Relaxed crystal structures

Fe3Zn (P42/mcm), relaxed in r2SCAN:
{"group": "P4_2/mcm", "cell": {"a": 8.039, "c": 3.006}, "sites": [["Zn", "4i", 0.1311, 0.1311, 0], ["Fe", "4i", 0.3757, 0.3757, 0], ["Fe", "8n", 0.3815, 0.8766, 0]]}

Fe3Hg (P42/mcm), relaxed in r2SCAN:
{"group": "P4_2/mcm", "cell": {"a": 8.602, "c": 3.093}, "sites": [["Hg", "4i", 0.146, 0.146, 0], ["Fe", "4i", 0.3827, 0.3827, 0], ["Fe", "8n", 0.399, 0.8701, 0]]}

Fe5Zn3Sb (I4/m), relaxed in r2SCAN:
{"group": "I4/m", "cell": {"a": 19.16, "c": 2.834}, "sites": [["Sb", "8h", 0.0681, 0.0974, 0], ["Zn", "8h", 0.2016, 1.0112, 0.5], ["Zn", "8h", 0.1953, 0.1552, 0.5], ["Zn", "8h", 0.2435, 0.8978, 0], ["Fe", "8h", 0.2953, 0.2083, 0], ["Fe", "8h", 0.2881, 0.0785, 0], ["Fe", "8h", 0.3321, 0.9767, 0.5], ["Fe", "8h", 0.379, 0.1236, 0.5], ["Fe", "8h", 0.4277, 0.025, 0]]}

Fe3Zn3B (Pm), relaxed in r2SCAN:
{"group": "Pm", "cell": {"a": 6.019, "b": 2.695, "c": 6.256, "beta": 116.96}, "sites": [["Fe", "1a", 0, 0, 0], ["Fe", "1a", 0.1907, 0, 0.5125], ["Fe", "1a", 0.4472, 0, 0.3014], ["Zn", "1b", 0.3016, 0.5, 0.8931], ["Zn", "1b", 0.6246, 0.5, 0.7126], ["Zn", "1b", 0.7793, 0.5, 0.2389], ["B", "1b", 0.1674, 0.5, 0.2637]]}

Fe2RuHg (P42/mcm), relaxed in r2SCAN:
{"group": "P4_2/mcm", "cell": {"a": 8.871, "c": 2.995}, "sites": [["Hg", "4i", 0.1452, 0.1452, 0], ["Ru", "4i", 0.3764, 0.3764, 0], ["Fe", "8n", 0.398, 0.8749, 0]]}

MgFe17Zn8 (P4/m), relaxed in r2SCAN:
{"group": "P4/m", "cell": {"a": 10.413, "c": 3.027}, "sites": [["Mg", "1a", 0, 0, 0], ["Zn", "4k", 0.2115, 0.9613, 0.5], ["Zn", "4j", 0.2356, 0.1645, 0], ["Fe", "4j", 0.3959, 0.9207, 0], ["Fe", "4k", 0.4254, 0.1144, 0.5], ["Fe", "4k", 0.268, 0.3596, 0.5], ["Fe", "4j", 0.4551, 0.3097, 0], ["Fe", "1d", 0.5, 0.5, 0.5]]}

MgFe17Hg4Zn4 (P4/m), relaxed in r2SCAN:
{"group": "P4/m", "cell": {"a": 10.94, "c": 3.007}, "sites": [["Mg", "1a", 0, 0, 0], ["Hg", "4k", 0.2177, 0.971, 0.5], ["Zn", "4j", 0.2459, 0.1908, 0], ["Fe", "4j", 0.4138, 0.9147, 0], ["Fe", "4k", 0.4251, 0.1234, 0.5], ["Fe", "4k", 0.2733, 0.3776, 0.5], ["Fe", "4j", 0.4509, 0.3168, 0], ["Fe", "1d", 0.5, 0.5, 0.5]]}

Fe3Cd (P42/mcm), relaxed in r2SCAN:
{"group": "P4_2/mcm", "cell": {"a": 8.573, "c": 3.041}, "sites": [["Cd", "4i", 0.1422, 0.1422, 0], ["Fe", "4i", 0.3809, 0.3809, 0], ["Fe", "8n", 0.3978, 0.8709, 0]]}
